Relaxed structures from a DFT study of Mg on Ga's site at the As core of the 30° Shockley partial in GaAs (F-43m)

They can include metastable forms and reference structures, such as a clean host or a free molecule. Learned potentials proposed many of the starting structures, and made any amorphous part.

The defect in the dipole's cell (As288Ga287Mg), relaxed in r2SCAN:
576
Lattice="21.4436 -19.6645 0.9696 20.3312 19.6645 -0.8532 0 0 16.0337" pbc="T T T"
As 12.492 9.41 -0.369
Ga 28.721 10.225 -0.281
As 17.185 6.122 -0.195
As 24.148 6.121 -0.155
Ga 19.504 6.932 -0.158
Ga 26.454 6.936 -0.205
As 19.483 9.389 -0.168
As 26.424 9.386 -0.207
Ga 14.826 10.215 -0.24
Ga 21.799 10.202 -0.159
As 14.854 12.678 -0.209
Ga 24.213 3.669 -0.101
As 21.801 12.659 -0.121
Ga 17.185 13.487 -0.135
Ga 24.111 13.475 -0.145
As 24.133 15.929 -0.064
As 17.251 15.945 -0.046
Ga 19.582 16.777 -0.017
Ga 15.178 0.373 0.066
Ga 26.862 -2.857 0.233
As 12.966 -0.526 0.171
Ga 13.011 -2.935 0.327
As 31.643 -3.583 0.392
Ga 10.729 -6.298 0.483
Ga 31.623 -6.066 0.49
As 10.764 -3.898 0.504
As 8.391 -7.009 0.604
Ga 6.097 -2.901 0.733
Ga 33.998 -2.807 0.859
As 6.1 -0.431 0.908
Ga 3.878 0.446 0.995
As 41.223 -0.423 1.106
Ga 38.934 0.411 1.165
As 4.216 2.886 1.208
As 34.163 -0.365 1.284
Ga 6.586 3.683 1.26
As 6.637 6.143 1.367
Ga 34.489 3.749 1.507
As 34.528 6.19 1.54
Ga 8.981 6.939 1.546
As 11.415 2.782 1.641
Ga 11.327 10.255 1.609
As 32.19 2.995 1.677
As 13.68 6.119 1.705
Ga 29.907 6.996 1.675
As 29.891 9.434 1.699
As 9.56 -0.641 1.845
Ga 13.727 3.654 1.766
Ga 27.678 3.679 1.849
As 27.62 6.134 1.791
Ga 16.006 6.936 1.793
Ga 22.986 6.933 1.85
As 15.995 9.396 1.777
As 22.957 9.386 1.841
Ga 18.32 10.208 1.833
Ga 25.267 10.199 1.806
As 25.259 12.649 1.841
As 18.423 2.851 1.894
As 25.38 2.856 1.907
Ga 20.734 3.666 1.91
As 20.674 6.12 1.855
As 18.336 12.667 1.872
Ga 20.655 13.484 1.894
As 23.221 -0.42 2.042
As 30.044 -0.407 1.952
Ga 25.52 0.403 2.005
As 20.706 15.941 1.982
Ga 23.021 16.774 1.967
As 16.295 -0.421 2.113
Ga 11.774 0.357 2.066
Ga 18.583 0.401 2.069
As 18.73 -16.79 2.211
Ga 21.042 -15.958 2.176
As 21.046 -3.687 2.186
Ga 16.413 -2.873 2.22
Ga 23.357 -2.872 2.187
As 21.109 -13.504 2.253
Ga 16.5 -12.671 2.314
Ga 23.431 -12.685 2.26
As 16.505 -10.222 2.338
As 23.453 -10.228 2.288
Ga 18.814 -9.407 2.292
Ga 25.778 -9.414 2.329
As 18.793 -6.956 2.273
As 25.77 -6.957 2.302
Ga 21.104 -6.14 2.255
As 14.133 -3.74 2.331
As 28.053 -3.676 2.28
Ga 30.373 -2.819 2.318
Ga 14.167 -6.179 2.368
Ga 28.094 -6.132 2.373
Ga 9.558 -3.027 2.441
Ga 32.17 0.655 2.379
As 30.446 -10.249 2.478
Ga 11.877 -9.442 2.474
As 11.865 -7.004 2.505
As 32.792 -6.931 2.53
Ga 7.231 -6.205 2.623
As 7.246 -3.765 2.683
Ga 35.133 -6.15 2.753
As 35.19 -3.69 2.843
Ga 7.48 0.402 2.782
Ga 37.544 -2.89 2.936
As 2.812 -0.426 2.999
Ga 0.535 0.421 3.05
As 37.789 -0.436 3.152
Ga 35.506 0.367 3.251
As 7.788 2.823 3.259
As 35.615 2.856 3.463
Ga 10.172 3.573 3.573
As 10.16 6.065 3.576
Ga 33.38 6.989 3.566
As 12.491 9.403 3.64
Ga 31.083 3.848 3.691
As 31.05 6.261 3.683
Ga 12.489 6.924 3.683
Ga 28.736 10.224 3.725
As 14.919 2.845 3.823
As 28.841 2.862 3.841
As 17.183 6.12 3.815
Ga 26.462 6.948 3.801
As 19.486 9.391 3.839
As 26.431 9.399 3.8
Ga 14.822 10.216 3.769
Ga 21.803 10.207 3.849
As 14.844 12.681 3.802
As 21.914 2.852 3.925
Ga 17.243 3.662 3.88
Ga 24.216 3.67 3.904
As 24.157 6.124 3.851
Ga 19.504 6.933 3.851
As 21.814 12.665 3.886
Ga 17.175 13.486 3.879
Ga 24.128 13.486 3.862
As 24.179 15.945 3.939
Ga 22.068 0.401 4.039
Ga 28.914 0.382 3.977
As 17.231 15.943 3.975
Ga 19.559 16.773 3.999
As 19.779 -0.421 4.06
As 26.629 -0.419 4.052
Ga 15.058 0.398 4.077
As 22.181 -16.782 4.177
Ga 17.577 -15.965 4.231
Ga 24.512 -15.952 4.186
As 17.587 -3.696 4.218
As 24.534 -3.691 4.215
Ga 19.885 -2.874 4.183
Ga 26.85 -2.863 4.249
As 12.734 -0.445 4.198
As 17.642 -13.508 4.302
As 24.585 -13.497 4.27
Ga 19.953 -12.685 4.265
Ga 26.919 -12.685 4.329
As 19.969 -10.229 4.293
As 26.952 -10.222 4.348
Ga 22.286 -9.412 4.288
As 22.27 -6.958 4.268
Ga 17.638 -6.147 4.282
Ga 24.589 -6.145 4.291
Ga 12.947 -2.892 4.306
As 13.052 -10.243 4.446
Ga 15.356 -9.424 4.359
As 15.339 -6.981 4.352
As 29.298 -6.928 4.404
As 31.659 -3.581 4.397
Ga 29.285 -9.401 4.454
Ga 10.678 -6.148 4.501
Ga 31.629 -6.064 4.496
As 10.644 -3.676 4.525
As 8.385 -6.994 4.612
Ga 6.169 -2.905 4.733
As 6.398 -0.44 4.846
Ga 34.038 -2.845 4.853
Ga 32.254 0.65 4.864
Ga 4.081 0.417 4.956
As 41.145 -0.426 5.143
Ga 38.86 0.415 5.212
As 4.247 2.875 5.205
As 34.378 -0.431 5.28
Ga 6.601 3.676 5.259
As 6.647 6.139 5.362
Ga 34.509 3.753 5.487
Ga 8.99 6.926 5.544
As 32.227 2.975 5.641
As 34.536 6.192 5.551
Ga 11.327 10.255 5.615
As 11.38 2.783 5.69
As 13.673 6.109 5.721
Ga 29.903 7.007 5.714
As 29.891 9.442 5.72
Ga 13.72 3.641 5.796
Ga 27.669 3.685 5.828
As 27.616 6.14 5.799
Ga 16.004 6.93 5.803
As 15.994 9.392 5.783
As 22.959 9.387 5.849
Ga 18.32 10.205 5.84
Ga 25.268 10.198 5.816
As 30.242 -0.349 5.947
As 18.437 2.854 5.903
As 25.374 2.857 5.916
Ga 20.746 3.668 5.919
As 20.679 6.122 5.862
Ga 22.99 6.934 5.855
As 25.258 12.648 5.854
As 18.341 12.664 5.877
Ga 20.661 13.485 5.897
As 16.312 -0.425 6.048
Ga 18.6 0.404 6.032
Ga 25.488 0.403 6.044
As 20.717 15.943 5.979
Ga 23.034 16.781 5.96
As 23.203 -0.423 6.069
As 18.714 -16.787 6.225
Ga 21.03 -15.955 6.19
As 21.048 -3.69 6.202
Ga 16.417 -2.878 6.208
Ga 23.356 -2.874 6.201
As 21.103 -13.5 6.264
Ga 16.508 -12.673 6.323
Ga 23.424 -12.676 6.272
As 23.452 -10.22 6.297
Ga 18.818 -9.409 6.304
Ga 25.779 -9.405 6.339
As 18.795 -6.958 6.289
As 25.777 -6.945 6.31
Ga 21.106 -6.143 6.268
As 14.127 -3.718 6.289
As 28.075 -3.653 6.284
Ga 30.401 -2.782 6.316
Ga 11.63 0.38 6.253
As 16.511 -10.228 6.354
Ga 14.168 -6.167 6.351
Ga 28.104 -6.114 6.378
As 30.45 -10.258 6.479
Ga 11.88 -9.445 6.451
As 11.87 -7.007 6.451
As 32.789 -6.932 6.54
Ga 7.231 -6.211 6.642
Ga 9.529 -3.008 6.644
As 7.228 -3.771 6.728
Ga 35.128 -6.149 6.772
As 35.174 -3.688 6.878
As 2.869 -0.417 6.933
Ga 37.523 -2.879 6.958
Ga 0.581 0.421 7.003
Ga 7.353 0.435 6.965
As 37.702 -0.419 7.21
As 9.522 -0.612 7.26
Ga 35.407 0.444 7.341
As 7.761 2.857 7.288
As 35.598 2.901 7.485
Ga 10.16 3.601 7.619
As 10.153 6.086 7.59
Ga 33.372 6.996 7.574
As 12.493 9.409 7.646
Ga 31.085 3.73 7.678
As 31.07 6.182 7.682
Ga 12.487 6.933 7.696
Ga 28.725 10.229 7.736
As 14.948 2.85 7.835
As 28.813 2.887 7.84
As 17.194 6.131 7.824
Ga 26.456 6.939 7.812
As 19.488 9.395 7.849
As 26.427 9.391 7.81
Ga 14.827 10.214 7.776
As 14.855 12.677 7.807
Ga 29.001 0.442 7.913
As 21.913 2.852 7.938
Ga 17.259 3.677 7.887
Ga 24.217 3.671 7.915
As 24.151 6.124 7.862
Ga 19.512 6.939 7.859
Ga 21.804 10.207 7.858
As 21.807 12.663 7.896
Ga 17.185 13.487 7.882
Ga 24.118 13.48 7.872
As 26.702 -0.407 8.032
As 17.252 15.944 7.971
As 24.143 15.935 7.95
Ga 19.582 16.777 8
As 12.978 -0.457 8.122
As 19.741 -0.418 8.068
Ga 15.224 0.409 8.056
Ga 22.035 0.399 8.054
As 22.192 -16.783 8.175
Ga 17.578 -15.96 8.25
Ga 24.523 -15.955 8.184
As 17.57 -3.691 8.224
As 24.545 -3.683 8.223
Ga 19.872 -2.871 8.19
As 17.642 -13.505 8.317
As 24.589 -13.499 8.268
Ga 19.953 -12.683 8.278
Ga 26.924 -12.692 8.33
As 19.973 -10.228 8.304
Ga 22.289 -9.41 8.3
As 22.277 -6.955 8.279
Ga 17.626 -6.143 8.289
Ga 24.596 -6.139 8.299
Ga 12.999 -2.917 8.307
Ga 26.863 -2.855 8.251
As 26.952 -10.227 8.352
Ga 15.343 -9.418 8.363
As 15.321 -6.97 8.353
As 29.293 -6.926 8.408
As 31.642 -3.582 8.408
As 13.03 -10.22 8.457
Ga 29.283 -9.398 8.452
Ga 10.736 -6.298 8.5
Ga 31.623 -6.064 8.505
As 10.764 -3.89 8.514
As 8.396 -7.003 8.621
Ga 6.109 -2.896 8.752
Ga 33.998 -2.807 8.876
As 6.153 -0.423 8.902
Ga 3.913 0.444 8.998
As 41.223 -0.424 9.126
Ga 38.934 0.411 9.184
As 4.223 2.888 9.222
As 34.162 -0.365 9.302
Ga 6.588 3.689 9.288
As 6.639 6.151 9.379
Ga 34.489 3.749 9.525
Ga 8.979 6.96 9.547
As 34.528 6.19 9.559
Ga 11.329 10.262 9.622
As 11.428 2.809 9.68
As 32.19 2.995 9.694
As 13.688 6.132 9.725
Ga 29.908 7 9.692
As 29.893 9.438 9.717
As 9.608 -0.612 9.787
Ga 13.743 3.671 9.801
As 27.622 6.137 9.808
Ga 16.014 6.944 9.813
As 16 9.404 9.794
Ga 18.324 10.213 9.85
Ga 25.272 10.206 9.824
As 18.434 2.857 9.917
As 25.381 2.857 9.924
Ga 20.743 3.671 9.93
Ga 27.678 3.681 9.867
As 20.679 6.125 9.872
Ga 22.991 6.938 9.867
As 22.962 9.392 9.858
As 18.34 12.671 9.889
As 25.267 12.657 9.857
Ga 20.66 13.488 9.91
As 30.044 -0.406 9.97
Ga 25.52 0.404 10.024
As 20.713 15.945 9.997
Ga 23.03 16.776 9.983
As 16.312 -0.417 10.103
As 23.221 -0.419 10.062
Ga 11.816 0.386 10.07
Ga 18.595 0.406 10.068
As 18.731 -16.79 10.229
Ga 21.043 -15.958 10.194
As 21.047 -3.686 10.205
Ga 16.415 -2.87 10.227
Ga 23.358 -2.871 10.206
As 21.11 -13.503 10.272
Ga 16.501 -12.67 10.333
Ga 23.431 -12.685 10.279
As 23.454 -10.228 10.306
Ga 18.815 -9.407 10.31
Ga 25.779 -9.413 10.346
As 18.794 -6.955 10.292
As 25.77 -6.956 10.32
Ga 21.105 -6.139 10.273
As 14.129 -3.721 10.319
As 28.053 -3.676 10.298
Ga 30.373 -2.819 10.335
As 16.506 -10.222 10.357
Ga 14.165 -6.165 10.367
Ga 28.095 -6.132 10.389
Ga 32.169 0.656 10.397
As 30.445 -10.234 10.481
Ga 11.877 -9.431 10.494
As 11.863 -6.989 10.529
As 32.793 -6.927 10.545
Ga 9.572 -2.996 10.453
Ga 7.24 -6.194 10.642
As 7.261 -3.751 10.699
Ga 35.135 -6.147 10.768
Ga 7.521 0.424 10.784
As 35.191 -3.689 10.859
Ga 37.546 -2.889 10.953
As 2.837 -0.423 11.005
Ga 0.554 0.421 11.06
As 37.789 -0.436 11.169
Ga 35.506 0.368 11.268
As 7.809 2.846 11.275
As 35.617 2.856 11.481
Ga 10.183 3.656 11.594
As 10.155 6.125 11.57
Ga 33.379 6.993 11.583
Ga 31.083 3.849 11.708
As 31.05 6.263 11.7
Ga 12.494 6.945 11.701
As 12.496 9.419 11.654
Ga 28.739 10.233 11.741
As 14.926 2.851 11.846
As 17.189 6.128 11.833
Ga 26.463 6.951 11.818
As 26.433 9.403 11.817
Ga 14.827 10.226 11.785
As 14.848 12.689 11.818
As 21.915 2.853 11.945
As 28.841 2.862 11.859
Ga 17.242 3.669 11.899
Ga 24.216 3.671 11.923
As 24.158 6.126 11.869
Ga 19.508 6.938 11.868
As 19.489 9.395 11.856
Ga 21.805 10.211 11.866
As 21.817 12.669 11.902
Ga 17.179 13.49 11.895
Ga 24.132 13.49 11.879
Ga 28.914 0.382 11.995
As 17.236 15.947 11.991
As 24.186 15.949 11.955
Ga 19.564 16.775 12.014
As 12.793 -0.428 12.146
As 19.766 -0.417 12.077
As 26.629 -0.42 12.071
Ga 15.071 0.393 12.059
Ga 22.059 0.401 12.057
As 22.187 -16.782 12.192
Ga 17.578 -15.964 12.249
Ga 24.518 -15.953 12.203
As 17.579 -3.69 12.234
As 24.533 -3.691 12.234
Ga 19.878 -2.87 12.199
As 17.643 -13.506 12.32
As 24.589 -13.497 12.286
Ga 19.953 -12.684 12.283
Ga 26.924 -12.685 12.347
As 19.969 -10.228 12.311
Ga 22.286 -9.411 12.306
As 22.269 -6.956 12.287
Ga 17.633 -6.141 12.297
Ga 24.589 -6.145 12.309
Ga 12.959 -2.853 12.295
Ga 26.85 -2.865 12.267
As 26.954 -10.222 12.364
Ga 15.352 -9.411 12.373
As 15.331 -6.966 12.362
As 29.299 -6.927 12.42
As 31.66 -3.58 12.414
As 13.051 -10.238 12.463
Ga 29.287 -9.401 12.468
Ga 10.675 -6.106 12.522
Ga 31.63 -6.064 12.512
As 8.391 -6.984 12.63
As 10.644 -3.625 12.556
Ga 6.178 -2.898 12.752
Ga 34.039 -2.844 12.869
As 6.427 -0.436 12.857
Ga 32.254 0.651 12.882
Ga 4.103 0.416 12.968
As 41.154 -0.424 13.152
Ga 38.866 0.415 13.225
As 4.253 2.874 13.22
As 34.378 -0.431 13.297
Ga 6.607 3.67 13.283
As 6.652 6.136 13.379
Ga 34.51 3.754 13.503
As 11.347 2.869 13.631
As 34.536 6.194 13.566
Ga 8.991 6.936 13.562
Ga 11.328 10.259 13.634
As 32.227 2.976 13.658
As 13.683 6.131 13.734
Ga 29.902 7.008 13.73
As 29.89 9.444 13.736
Ga 13.676 3.665 13.79
Ga 27.669 3.685 13.845
As 27.616 6.14 13.816
Ga 16.008 6.944 13.82
As 15.999 9.403 13.8
Ga 25.265 10.195 13.833
As 18.43 2.852 13.921
As 25.374 2.856 13.933
Ga 20.739 3.666 13.937
As 20.676 6.12 13.879
Ga 22.988 6.932 13.872
As 22.956 9.385 13.866
Ga 18.324 10.211 13.857
As 25.254 12.644 13.872
As 18.343 12.668 13.893
Ga 20.663 13.488 13.914
As 30.242 -0.35 13.964
As 20.719 15.945 13.995
Ga 23.037 16.782 13.976
As 16.29 -0.419 14.071
As 23.195 -0.423 14.088
Ga 18.578 0.4 14.054
Ga 25.483 0.402 14.061
As 18.717 -16.787 14.241
Ga 21.034 -15.956 14.205
As 21.041 -3.687 14.219
Ga 16.403 -2.869 14.224
Ga 23.351 -2.874 14.218
As 21.106 -13.501 14.281
Ga 16.506 -12.667 14.338
Ga 23.427 -12.678 14.288
As 23.454 -10.221 14.314
Ga 18.815 -9.405 14.321
As 18.79 -6.953 14.305
As 25.778 -6.947 14.328
Ga 21.101 -6.14 14.285
As 14.113 -3.704 14.302
As 28.076 -3.656 14.302
Ga 30.402 -2.783 14.334
Mg 11.586 0.398 14.257
As 16.507 -10.219 14.369
Ga 25.781 -9.407 14.357
Ga 14.163 -6.15 14.364
Ga 28.106 -6.118 14.397
As 30.45 -10.251 14.498
Ga 11.876 -9.435 14.464
As 11.866 -6.995 14.464
As 32.79 -6.928 14.558
Ga 7.225 -6.215 14.659
As 7.221 -3.782 14.747
Ga 9.505 -2.968 14.701
Ga 35.129 -6.147 14.789
As 35.175 -3.687 14.895
As 2.873 -0.415 14.944
Ga 37.525 -2.878 14.974
Ga 0.584 0.42 15.015
Ga 7.33 0.399 15.022
As 37.706 -0.418 15.223
As 7.753 2.835 15.306
As 9.468 -0.612 15.399
Ga 35.41 0.444 15.356
As 35.599 2.902 15.5
Ga 10.152 3.613 15.583
As 10.146 6.095 15.615
Ga 33.372 6.997 15.588
Ga 31.085 3.731 15.694
As 31.07 6.182 15.698
Ga 12.484 6.933 15.708
As 14.918 2.828 15.832
Ga 29 0.442 15.929
As 28.813 2.886 15.856
Ga 17.229 3.663 15.897
As 26.701 -0.408 16.047
As 21.909 2.849 15.955
As 19.724 -0.417 16.092
Ga 22.023 0.396 16.073
As 22.194 -16.784 16.191
Ga 24.525 -15.957 16.199
As 17.56 -3.687 16.242
As 24.543 -3.684 16.239
Ga 19.863 -2.869 16.209
Ga 17.579 -15.959 16.264
As 17.642 -13.503 16.331
As 24.592 -13.5 16.285
Ga 19.953 -12.683 16.293
Ga 26.929 -12.696 16.347
As 19.973 -10.227 16.319
Ga 22.289 -9.41 16.315
As 22.275 -6.954 16.293
Ga 17.62 -6.139 16.307
Ga 24.595 -6.139 16.315
As 26.954 -10.23 16.37
Ga 15.34 -9.411 16.38
As 15.314 -6.961 16.37
As 29.295 -6.932 16.43
As 13.029 -10.219 16.468
Ga 29.286 -9.406 16.476
